Relaxed structures from a DFT study of a Si vacancy near the interface of pseudomorphic Si0.5Ge0.5 on Si(001)

They can include metastable forms and reference structures, such as a clean host or a free molecule. Learned potentials proposed many of the starting structures, and made any amorphous part.

A periodic cell (Ge60Si179, charge -1, net moment 1 μB), relaxed in r2SCAN:
239
Lattice="12.174 0 0 0 12.174 0 0 0 33.1968" pbc="T T T"
Ge 7.914 0.598 0.699
Si 11.593 1.821 0.683
Si 3.048 3.025 0.738
Si 6.679 4.268 0.679
Ge 10.349 5.474 0.675
Ge 1.837 6.674 0.722
Si 5.47 7.967 0.695
Ge 9.121 9.165 0.709
Ge 0.631 10.315 0.708
Si 4.272 11.575 0.733
Ge 0.029 0.025 2.12
Si 3.657 1.211 2.119
Ge 7.255 2.455 2.116
Ge 10.999 3.631 2.108
Si 2.418 4.82 2.118
Ge 6.079 6.112 2.06
Ge 9.789 7.32 2.136
Si 1.232 8.501 2.13
Si 4.897 9.766 2.102
Si 8.486 10.965 2.133
Si 1.867 0.618 3.522
Si 5.449 1.795 3.525
Ge 9.13 3.045 3.53
Si 0.63 4.262 3.526
Ge 4.234 5.478 3.504
Ge 7.904 6.732 3.532
Si 11.639 7.885 3.524
Ge 3.061 9.153 3.513
Si 6.687 10.365 3.516
Ge 10.323 11.56 3.517
Si 6.085 0 4.906
Ge 1.227 2.433 4.948
Ge 4.867 3.624 4.948
Si 0.027 6.07 4.893
Si 3.652 7.309 4.903
Si 7.291 8.566 4.901
Ge 10.998 9.704 4.914
Si 2.471 11.006 4.91
Ge 9.728 1.215 4.999
Ge 8.5 4.876 4.971
Si 7.853 0.62 6.334
Ge 1.849 6.667 6.314
Ge 5.478 7.905 6.291
Ge 9.125 9.096 6.328
Ge 0.652 10.419 6.341
Si 4.272 11.597 6.282
Si 11.581 1.82 6.38
Si 3.04 3.062 6.368
Si 6.688 4.225 6.361
Ge 10.398 5.481 6.351
Ge 3.663 1.219 7.741
Si 7.268 2.42 7.722
Si 10.997 3.631 7.732
Ge 1.21 8.524 7.745
Ge 4.855 9.774 7.703
Ge 8.551 10.991 7.73
Si 0.013 0.041 7.787
Si 2.47 4.86 7.75
Ge 6.086 6.059 7.76
Si 9.725 7.283 7.759
Si 5.484 1.87 9.145
Ge 9.135 3.02 9.084
Si 7.926 6.706 9.126
Si 10.385 11.552 9.143
Si 1.831 0.621 9.159
Ge 0.639 4.246 9.159
Si 4.249 5.452 9.16
Ge 11.532 7.897 9.184
Ge 3.044 9.149 9.188
Ge 6.698 10.368 9.153
Si 4.842 3.647 10.539
Ge 8.52 4.883 10.514
Si 10.923 9.75 10.549
Si 2.411 11 10.537
Ge 6.104 0.065 10.57
Ge 9.747 1.187 10.554
Si 1.281 2.42 10.565
Si 0.036 6.073 10.575
Ge 3.667 7.265 10.605
Ge 7.328 8.508 10.577
Ge 6.68 4.223 11.95
Ge 0.59 10.368 11.926
Si 7.928 0.618 11.995
Ge 11.627 1.812 11.959
Si 3.062 3.05 11.965
Ge 10.37 5.482 11.956
Si 1.819 6.636 11.988
Si 5.508 7.892 11.985
Si 9.141 9.203 11.972
Ge 4.217 11.61 11.962
Ge 1.219 8.501 13.347
Si 3.652 1.264 13.373
Si 7.375 2.432 13.368
Ge 10.9 3.614 13.42
Si 2.413 4.831 13.381
Ge 6.069 6.069 13.416
Ge 9.699 7.344 13.366
Ge 4.922 9.747 13.355
Si 8.636 11.03 13.37
Si 12.13 12.143 13.376
Ge 1.797 0.631 14.733
Ge 5.523 1.827 14.762
Si 9.172 2.743 14.836
Si 0.58 4.257 14.759
Si 4.21 5.44 14.79
Si 7.94 6.592 14.796
Ge 11.522 8.027 14.812
Ge 3.081 9.099 14.791
Ge 6.808 10.396 14.762
Si 10.307 11.888 14.81
Si 8.535 4.7 16.105
Si 10.934 9.961 16.125
Si 6.33 0.081 16.192
Ge 0.97 2.39 16.208
Si 4.807 3.633 16.169
Ge 12.15 6.09 16.173
Si 3.661 7.254 16.183
Ge 7.366 8.476 16.172
Ge 2.519 11 16.195
Ge 8.355 0.796 17.53
Si 11.143 1.661 17.548
Si 2.952 3.011 17.533
Si 6.673 4.248 17.514
Si 10.288 5.418 17.532
Si 5.48 7.904 17.54
Si 9.204 9.179 17.544
Si 0.608 10.389 17.543
Si 4.435 11.627 17.54
Si 1.834 6.695 17.555
Si 12.134 0.009 18.921
Si 3.667 1.226 18.896
Si 7.318 2.47 18.927
Si 10.896 3.598 18.9
Si 2.421 4.854 18.904
Si 6.094 6.08 18.888
Si 9.755 7.299 18.87
Si 1.215 8.539 18.886
Si 4.903 9.754 18.89
Si 8.573 10.984 18.918
Si 1.825 0.615 20.246
Si 0.583 4.23 20.241
Si 7.922 6.712 20.248
Si 3.051 9.151 20.239
Si 5.485 1.84 20.266
Si 9.103 3.085 20.322
Si 4.264 5.471 20.253
Si 11.573 7.896 20.255
Si 6.723 10.365 20.255
Si 10.365 11.531 20.323
Si 6.089 0.007 21.62
Si 9.734 1.22 21.636
Si 1.221 2.432 21.621
Si 4.876 3.662 21.632
Si 0.001 6.069 21.612
Si 3.657 7.312 21.602
Si 7.316 8.532 21.618
Si 2.432 10.962 21.614
Si 8.521 4.912 21.658
Si 10.97 9.705 21.654
Si 7.911 0.61 22.994
Si 11.568 1.827 22.988
Si 3.045 3.05 22.985
Si 6.694 4.278 23.001
Si 10.358 5.493 23.002
Si 1.832 6.693 22.969
Si 5.482 7.919 22.972
Si 9.133 9.12 23.002
Si 0.621 10.339 22.995
Si 4.26 11.57 22.978
Si 0.003 -0.001 24.348
Si 3.654 1.221 24.343
Si 2.438 4.876 24.345
Si 1.228 8.514 24.349
Si 4.872 9.742 24.339
Si 7.307 2.441 24.351
Si 10.963 3.655 24.351
Si 6.083 6.1 24.355
Si 9.746 7.307 24.37
Si 8.523 10.956 24.352
Si 1.829 0.614 25.707
Si 5.48 1.829 25.708
Si 9.136 3.045 25.712
Si 0.613 4.27 25.711
Si 4.26 5.483 25.713
Si 7.915 6.695 25.719
Si 11.575 7.92 25.72
Si 3.052 9.128 25.707
Si 6.696 10.346 25.708
Si 10.351 11.567 25.713
Si 6.089 0.001 27.067
Si 9.744 1.219 27.076
Si 1.224 2.442 27.07
Si 4.874 3.653 27.071
Si 8.524 4.866 27.078
Si 0.004 6.092 27.08
Si 3.654 7.306 27.074
Si 7.306 8.523 27.075
Si 10.962 9.746 27.08
Si 2.441 10.96 27.064
Si 7.913 0.609 28.432
Si 11.574 1.831 28.434
Si 3.05 3.049 28.434
Si 6.699 4.256 28.439
Si 10.351 5.479 28.439
Si 1.83 6.703 28.441
Si 5.48 7.908 28.433
Si 9.131 9.135 28.438
Si 0.619 10.358 28.432
Si 4.263 11.567 28.429
Si 0.018 0.008 29.797
Si 3.655 1.219 29.794
Si 7.303 2.428 29.803
Si 10.965 3.653 29.8
Si 2.445 4.876 29.798
Si 6.085 6.082 29.797
Si 9.735 7.305 29.798
Si 1.223 8.535 29.797
Si 4.872 9.737 29.785
Si 8.523 10.963 29.8
Si 11.565 7.922 31.147
Si 10.361 11.576 31.148
Si 1.842 0.609 31.171
Si 5.47 1.828 31.167
Si 9.136 3.038 31.157
Si 0.625 4.257 31.157
Si 4.265 5.481 31.172
Si 7.904 6.697 31.159
Si 3.054 9.136 31.158
Si 6.689 10.351 31.152
Si 9.771 1.223 32.521
Si 1.241 2.437 32.535
Si 4.852 3.648 32.54
Si 8.492 4.856 32.507
Si 0.011 6.093 32.489
Si 3.673 7.321 32.524
Si 7.284 8.525 32.514
Si 10.96 9.749 32.5
Si 2.477 10.961 32.531
Si 6.062 12.166 32.517

A periodic cell (Ge60Si179, charge -1, net moment 1 μB), relaxed in r2SCAN:
239
Lattice="12.174 0 0 0 12.174 0 0 0 33.1968" pbc="T T T"
Ge 7.899 0.595 0.697
Si 11.58 1.817 0.681
Si 3.036 3.021 0.736
Si 6.665 4.264 0.678
Ge 10.335 5.471 0.673
Ge 1.824 6.67 0.721
Si 5.456 7.964 0.694
Ge 9.107 9.162 0.707
Ge 0.617 10.311 0.706
Si 4.258 11.571 0.731
Ge 0.015 0.021 2.118
Si 3.644 1.206 2.118
Ge 7.241 2.453 2.115
Ge 10.986 3.628 2.104
Si 2.407 4.816 2.116
Ge 6.066 6.109 2.059
Ge 9.775 7.317 2.134
Si 1.22 8.497 2.128
Si 4.884 9.762 2.102
Si 8.472 10.962 2.132
Si 1.853 0.613 3.52
Si 5.435 1.791 3.524
Ge 9.117 3.044 3.526
Si 0.618 4.258 3.522
Ge 4.221 5.475 3.505
Ge 7.889 6.731 3.532
Si 11.626 7.882 3.52
Ge 3.048 9.148 3.513
Si 6.674 10.364 3.516
Ge 10.309 11.558 3.514
Ge 1.215 2.429 4.946
Ge 4.853 3.619 4.949
Si 0.016 6.066 4.888
Si 3.639 7.305 4.905
Si 7.278 8.565 4.902
Ge 10.984 9.702 4.91
Si 2.457 11.002 4.91
Si 6.071 12.172 4.907
Ge 9.715 1.215 4.995
Ge 8.488 4.875 4.968
Si 7.843 0.618 6.333
Ge 10.388 5.481 6.346
Ge 1.834 6.66 6.312
Ge 5.464 7.907 6.294
Ge 9.115 9.092 6.327
Ge 0.637 10.415 6.338
Si 4.256 11.596 6.283
Si 11.566 1.82 6.377
Si 3.026 3.057 6.369
Si 6.678 4.22 6.356
Ge 3.648 1.217 7.748
Si 7.26 2.417 7.722
Si 10.986 3.635 7.728
Ge 1.192 8.517 7.741
Ge 4.84 9.778 7.708
Ge 8.541 10.988 7.728
Si -0.001 0.039 7.78
Si 2.452 4.854 7.751
Ge 6.075 6.053 7.751
Si 9.716 7.28 7.759
Si 5.479 1.865 9.145
Ge 9.13 3.019 9.082
Si 4.236 5.453 9.148
Si 7.918 6.689 9.117
Si 10.378 11.547 9.14
Si 1.806 0.623 9.16
Ge 0.619 4.247 9.167
Ge 11.519 7.898 9.192
Ge 3.019 9.152 9.183
Ge 6.69 10.37 9.153
Ge 9.742 1.183 10.548
Si 4.826 3.65 10.525
Ge 8.507 4.871 10.521
Si 2.383 11 10.535
Ge 6.097 0.064 10.578
Si 1.258 2.42 10.575
Si 0.028 6.078 10.588
Ge 3.658 7.269 10.588
Ge 7.309 8.488 10.554
Si 10.906 9.752 10.559
Si 3.052 3.049 11.947
Ge 6.654 4.217 11.95
Ge 4.194 11.596 11.943
Si 7.942 0.62 11.995
Ge 11.605 1.799 11.983
Ge 10.357 5.482 11.966
Si 1.825 6.647 11.987
Si 5.493 7.896 11.968
Si 9.108 9.185 11.952
Ge 0.57 10.371 11.95
Si 3.68 1.273 13.339
Ge 4.961 9.763 13.344
Si 8.506 10.966 13.349
Si 7.268 2.399 13.366
Ge 10.923 3.628 13.431
Si 2.429 4.836 13.366
Ge 6.052 6.079 13.404
Ge 9.685 7.351 13.366
Ge 1.244 8.51 13.363
Si 12.151 12.152 13.422
Ge 1.871 0.603 14.736
Ge 5.546 1.548 14.82
Si 9.023 3.041 14.776
Si 0.619 4.253 14.759
Si 4.229 5.392 14.794
Si 7.879 6.725 14.792
Ge 11.547 7.963 14.8
Ge 3.133 9.1 14.789
Si 10.3 11.562 14.752
Ge 6.64 10.732 14.856
Si 4.863 3.53 16.117
Si 8.467 4.878 16.147
Ge 7.297 8.647 16.123
Ge 9.429 1.127 16.182
Ge 1.141 2.416 16.184
Ge 0.003 6.066 16.179
Si 3.688 7.235 16.177
Si 11.008 9.826 16.181
Ge 2.734 11.04 16.223
Si 11.4 1.774 17.535
Si 3.047 3.018 17.545
Si 6.643 4.231 17.512
Si 10.294 5.45 17.532
Si 5.493 7.921 17.541
Si 9.17 9.168 17.544
Si 0.725 10.405 17.526
Si 7.402 0.42 17.564
Si 1.86 6.696 17.555
Si 4.753 11.731 17.593
Si 12.158 0.002 18.893
Si 3.696 1.215 18.921
Si 7.229 2.392 18.888
Si 10.904 3.628 18.896
Si 2.438 4.853 18.901
Si 6.08 6.075 18.886
Si 9.736 7.306 18.881
Si 1.235 8.54 18.886
Si 4.913 9.762 18.909
Si 8.459 10.95 18.915
Si 1.826 0.608 20.242
Si 9.082 3.006 20.245
Si 0.588 4.245 20.238
Si 11.568 7.91 20.239
Si 3.053 9.159 20.248
Si 10.32 11.565 20.245
Si 5.453 1.868 20.328
Si 4.258 5.481 20.266
Si 7.909 6.683 20.25
Si 6.705 10.291 20.327
Si 9.725 1.207 21.622
Si 1.213 2.433 21.611
Si 8.504 4.85 21.609
Si 12.168 6.079 21.604
Si 3.649 7.317 21.611
Si 10.936 9.73 21.604
Si 2.42 10.963 21.62
Si 6.078 12.167 21.631
Si 4.854 3.684 21.671
Si 7.307 8.476 21.665
Si 7.904 0.597 22.992
Si 11.558 1.822 22.975
Si 3.02 3.052 22.997
Si 6.694 4.27 23.006
Si 10.338 5.466 22.967
Si 1.819 6.696 22.97
Si 5.464 7.897 23.002
Si 9.134 9.111 22.998
Si 0.588 10.345 22.972
Si 4.248 11.566 22.987
Si 3.638 1.219 24.348
Si 10.949 3.649 24.34
Si 1.203 8.519 24.336
Si 4.857 9.736 24.346
Si 12.16 12.17 24.341
Si 7.299 2.429 24.351
Si 2.417 4.877 24.352
Si 6.077 6.084 24.371
Si 9.74 7.286 24.351
Si 8.515 10.945 24.35
Si 1.812 0.608 25.705
Si 5.468 1.823 25.707
Si 9.126 3.039 25.709
Si 0.593 4.266 25.711
Si 4.246 5.47 25.717
Si 7.91 6.692 25.718
Si 11.56 7.905 25.711
Si 3.028 9.127 25.702
Si 6.685 10.341 25.708
Si 10.338 11.561 25.71
Si 9.732 1.214 27.075
Si 1.207 2.437 27.068
Si 4.86 3.644 27.075
Si 8.515 4.861 27.076
Si 12.164 6.086 27.081
Si 3.637 7.302 27.068
Si 7.296 8.519 27.075
Si 10.947 9.735 27.072
Si 2.423 10.955 27.063
Si 6.076 12.169 27.067
Si 7.899 0.606 28.431
Si 11.56 1.825 28.434
Si 3.033 3.04 28.434
Si 6.687 4.252 28.437
Si 10.337 5.475 28.44
Si 1.818 6.697 28.439
Si 5.465 7.904 28.427
Si 9.119 9.131 28.437
Si 0.602 10.349 28.428
Si 4.249 11.562 28.426
Si 0.003 0.001 29.795
Si 3.64 1.212 29.793
Si 7.29 2.424 29.802
Si 10.952 3.648 29.8
Si 2.432 4.87 29.797
Si 6.071 6.079 29.793
Si 9.721 7.301 29.797
Si 1.209 8.529 29.795
Si 4.859 9.732 29.782
Si 8.51 10.96 29.798
Si 11.552 7.917 31.146
Si 6.675 10.347 31.149
Si 10.347 11.572 31.148
Si 1.828 0.602 31.169
Si 5.456 1.824 31.164
Si 9.122 3.034 31.156
Si 0.611 4.252 31.157
Si 4.252 5.476 31.169
Si 7.889 6.694 31.157
Si 3.04 9.131 31.156
Si 9.758 1.219 32.52
Si 1.228 2.432 32.533
Si 4.839 3.644 32.538
Si 8.477 4.853 32.505
Si 12.171 6.089 32.489
Si 3.66 7.316 32.522
Si 7.269 8.522 32.513
Si 10.946 9.745 32.499
Si 2.464 10.955 32.53
Si 6.048 12.162 32.515

A periodic cell (Ge60Si179), relaxed in r2SCAN:
239
Lattice="12.174 0 0 0 12.174 0 0 0 33.1968" pbc="T T T"
Ge 7.914 0.598 0.699
Si 11.592 1.821 0.683
Si 3.047 3.025 0.736
Si 6.678 4.267 0.678
Ge 10.348 5.474 0.674
Ge 1.836 6.674 0.721
Si 5.47 7.967 0.694
Ge 9.122 9.165 0.708
Ge 0.631 10.315 0.707
Si 4.272 11.575 0.732
Ge 0.028 0.024 2.117
Si 3.656 1.21 2.117
Ge 7.254 2.455 2.114
Ge 10.997 3.632 2.105
Si 2.416 4.82 2.114
Ge 6.079 6.112 2.057
Ge 9.789 7.32 2.135
Si 1.231 8.5 2.127
Si 4.898 9.766 2.1
Si 8.487 10.964 2.131
Si 1.866 0.617 3.518
Si 5.448 1.794 3.521
Ge 9.129 3.045 3.527
Si 0.627 4.263 3.521
Ge 4.233 5.478 3.498
Ge 7.902 6.732 3.53
Si 11.639 7.883 3.522
Ge 3.061 9.152 3.507
Si 6.688 10.364 3.512
Ge 10.323 11.56 3.514
Ge 1.224 2.434 4.94
Ge 4.866 3.624 4.941
Si 0.028 6.069 4.892
Si 3.65 7.308 4.895
Si 7.288 8.564 4.9
Ge 10.997 9.703 4.91
Si 2.469 11.004 4.904
Si 6.086 12.172 4.899
Ge 9.727 1.215 4.994
Ge 8.498 4.877 4.967
Si 7.851 0.619 6.327
Ge 10.396 5.481 6.346
Ge 1.853 6.667 6.309
Ge 5.472 7.902 6.286
Ge 9.125 9.092 6.322
Ge 0.651 10.416 6.336
Si 4.272 11.593 6.272
Si 11.581 1.819 6.374
Si 3.037 3.064 6.357
Si 6.686 4.227 6.355
Ge 3.66 1.219 7.72
Si 7.265 2.42 7.713
Si 10.999 3.632 7.723
Si 2.479 4.862 7.744
Ge 1.21 8.521 7.741
Ge 4.841 9.769 7.696
Ge 8.546 10.988 7.721
Si 0.013 0.038 7.779
Ge 6.083 6.059 7.756
Si 9.724 7.282 7.756
Si 1.837 0.618 9.142
Si 5.474 1.872 9.127
Ge 9.135 3.02 9.069
Ge 0.645 4.253 9.143
Si 7.923 6.705 9.121
Ge 6.689 10.358 9.135
Si 10.382 11.548 9.13
Si 4.254 5.45 9.165
Ge 11.533 7.896 9.179
Ge 3.035 9.149 9.194
Ge 6.073 0.054 10.534
Ge 9.743 1.185 10.536
Si 1.306 2.428 10.532
Si 4.852 3.639 10.544
Ge 8.521 4.879 10.505
Si 10.917 9.749 10.541
Si 2.397 11.006 10.541
Si 0.044 6.073 10.569
Ge 3.664 7.264 10.608
Ge 7.315 8.505 10.569
Si 7.9 0.599 11.941
Ge 11.647 1.828 11.903
Ge 10.368 5.492 11.941
Ge 0.568 10.379 11.932
Si 3.065 3.053 11.963
Ge 6.698 4.212 11.955
Si 1.814 6.644 11.991
Si 5.508 7.881 11.988
Si 9.136 9.184 11.955
Ge 4.21 11.606 11.96
Ge 1.21 8.515 13.349
Si 8.579 11.016 13.324
Si 12.128 0.021 13.36
Si 3.649 1.263 13.369
Si 7.373 2.381 13.351
Ge 10.947 3.619 13.378
Si 2.42 4.838 13.38
Ge 6.077 6.054 13.419
Ge 9.695 7.34 13.37
Ge 4.909 9.738 13.352
Ge 1.79 0.653 14.741
Si 9.255 2.627 14.746
Si 10.223 11.98 14.715
Ge 5.525 1.804 14.767
Si 0.583 4.293 14.76
Si 4.216 5.435 14.794
Si 7.965 6.519 14.794
Ge 11.496 8.097 14.808
Ge 3.072 9.102 14.795
Ge 6.797 10.355 14.763
Si 8.582 4.594 16.117
Si 10.89 10.059 16.139
Si 6.324 0.049 16.196
Ge 0.976 2.424 16.216
Si 4.816 3.622 16.169
Ge 12.139 6.139 16.172
Si 3.662 7.254 16.183
Ge 7.378 8.426 16.172
Ge 2.51 11.011 16.194
Si 2.962 3.018 17.545
Si 6.689 4.219 17.513
Si 10.299 5.418 17.535
Si 5.483 7.891 17.541
Si 9.193 9.182 17.547
Si 0.595 10.42 17.543
Si 4.426 11.62 17.549
Ge 8.325 0.745 17.573
Si 11.183 1.723 17.61
Si 1.833 6.709 17.558
Si 12.136 0.024 18.943
Si 3.67 1.226 18.904
Si 7.327 2.458 18.942
Si 10.913 3.637 18.946
Si 2.425 4.865 18.907
Si 6.108 6.067 18.884
Si 9.756 7.301 18.87
Si 1.205 8.554 18.881
Si 4.902 9.745 18.892
Si 8.564 10.958 18.953
Si 7.924 6.714 20.25
Si 3.046 9.153 20.239
Si 1.832 0.622 20.263
Si 5.487 1.834 20.278
Si 9.107 3.088 20.338
Si 0.607 4.245 20.27
Si 4.274 5.47 20.252
Si 11.575 7.898 20.256
Si 6.706 10.359 20.277
Si 10.366 11.533 20.338
Si 6.087 0.005 21.636
Si 9.736 1.222 21.649
Si 1.229 2.436 21.638
Si 4.879 3.663 21.637
Si 0.007 6.081 21.628
Si 3.659 7.314 21.6
Si 7.315 8.527 21.629
Si 2.434 10.961 21.622
Si 8.521 4.917 21.666
Si 10.972 9.703 21.662
Si 7.912 0.612 23.004
Si 11.571 1.828 22.998
Si 3.053 3.051 22.998
Si 6.694 4.282 23.008
Si 10.361 5.495 23.009
Si 1.84 6.698 22.978
Si 5.479 7.919 22.979
Si 9.134 9.121 23.007
Si 0.624 10.338 23.001
Si 4.258 11.57 22.991
Si 4.873 9.741 24.347
Si 3.656 1.223 24.355
Si 7.308 2.444 24.358
Si 10.964 3.658 24.358
Si 2.441 4.879 24.353
Si 6.081 6.102 24.363
Si 9.747 7.308 24.376
Si 1.233 8.516 24.357
Si 8.525 10.956 24.359
Si 0.005 12.172 24.355
Si 1.83 0.615 25.714
Si 5.482 1.83 25.716
Si 9.137 3.046 25.718
Si 0.616 4.271 25.716
Si 4.261 5.484 25.722
Si 7.915 6.697 25.724
Si 11.577 7.921 25.724
Si 3.054 9.13 25.716
Si 6.697 10.347 25.714
Si 10.352 11.567 25.718
Si 6.091 0.001 27.073
Si 9.745 1.22 27.08
Si 1.224 2.444 27.076
Si 4.875 3.654 27.078
Si 8.524 4.868 27.083
Si 0.006 6.093 27.084
Si 3.655 7.308 27.081
Si 7.307 8.524 27.08
Si 10.964 9.746 27.084
Si 2.442 10.962 27.07
Si 7.914 0.61 28.436
Si 11.575 1.832 28.438
Si 3.05 3.049 28.439
Si 6.7 4.257 28.443
Si 10.351 5.48 28.442
Si 1.831 6.704 28.445
Si 5.481 7.909 28.437
Si 9.132 9.135 28.441
Si 0.62 10.358 28.436
Si 4.265 11.569 28.434
Si 0.018 0.009 29.8
Si 3.656 1.22 29.797
Si 7.304 2.429 29.806
Si 10.964 3.653 29.802
Si 2.445 4.876 29.802
Si 6.086 6.083 29.8
Si 9.735 7.306 29.8
Si 1.223 8.536 29.8
Si 4.873 9.738 29.789
Si 8.524 10.964 29.802
Si 11.566 7.922 31.148
Si 1.842 0.609 31.172
Si 5.471 1.829 31.168
Si 9.136 3.038 31.158
Si 0.624 4.257 31.159
Si 4.266 5.481 31.173
Si 7.905 6.697 31.161
Si 3.055 9.137 31.16
Si 6.69 10.351 31.154
Si 10.361 11.576 31.15
Si 9.771 1.223 32.522
Si 1.24 2.437 32.536
Si 4.852 3.649 32.541
Si 8.491 4.856 32.507
Si 0.01 6.093 32.49
Si 3.673 7.321 32.525
Si 7.284 8.526 32.515
Si 10.96 9.749 32.501
Si 2.477 10.961 32.532
Si 6.062 12.166 32.518
